Relaxed point defects in TiAl3 (I4/mmm)

Each is one defect in a periodic cell, named by the atoms that it adds and removes. Nearby atoms may have rearranged, and its site needn't be the most stable one. Unless it was free, the lattice is the bulk crystal's, which may come from another functional.

One interstitial H atom (Al48HTi16), relaxed in r2SCAN with the lattice free:
65
Lattice="1.9277 -1.9277 -16.8227 -9.6365 1.9254 16.8232 -1.9254 9.6365 16.8232" pbc="T T T"
Ti 0.007 -0.008 -10.558
Al -0.001 0 -6.307
Al -1.924 -0.001 -4.167
Al 0 1.923 -4.167
Al -1.925 1.924 -2.102
Ti -3.854 -0.003 -1.977
Ti 0.001 -0.002 -1.976
Ti 0.002 3.853 -1.977
Al -5.78 -0.003 -0.015
Al -1.926 -0.002 -0.015
Al -3.852 1.924 -0.014
Al 0.001 1.926 -0.015
Al -1.925 3.851 -0.014
Al 0.003 5.779 -0.015
Ti -3.852 3.851 1.953
Al -5.779 1.925 2.072
Al -1.927 1.926 2.072
Al -1.925 5.778 2.072
Al -7.707 1.925 4.133
Al -3.853 1.927 4.141
Al -5.779 3.851 4.141
Al -1.927 3.852 4.141
Al -3.851 5.778 4.141
Al -1.926 7.707 4.133
Ti -5.787 1.919 6.266
Al -7.707 3.851 6.251
Al -3.853 3.852 6.28
Ti -5.786 5.785 6.266
Ti -1.92 5.786 6.266
Al -3.851 7.707 6.251
Al -3.851 1.941 8.398
Al -7.705 1.983 8.382
Al -5.764 3.849 8.399
Al -1.942 3.85 8.398
Al -7.705 5.719 8.382
Al -3.85 5.764 8.399
Al -5.72 7.704 8.382
Al -1.984 7.704 8.382
Al -5.776 1.927 10.517
Ti -7.705 3.849 10.53
Ti -3.851 3.85 10.54
Al -5.774 5.773 10.518
Al -1.928 5.775 10.517
Ti -3.85 7.704 10.53
Al -7.706 1.931 12.656
Al -5.778 3.85 12.655
Al -7.705 5.771 12.656
Al -3.851 5.777 12.655
Al -5.772 7.704 12.656
Al -1.931 7.705 12.656
Al -7.707 3.851 14.723
Al -7.706 7.705 14.717
Al -3.852 7.707 14.723
Ti -5.78 5.78 14.847
Al -7.707 5.778 16.808
Al -5.779 7.706 16.808
Ti -9.633 5.778 18.77
Ti -9.632 9.631 18.769
Ti -5.778 9.633 18.77
Al -7.706 7.705 18.896
Al -9.633 7.706 20.956
Al -7.706 9.633 20.956
Al -9.634 9.633 23.049
H -9.628 9.628 25.567
Ti -9.632 9.631 27.354
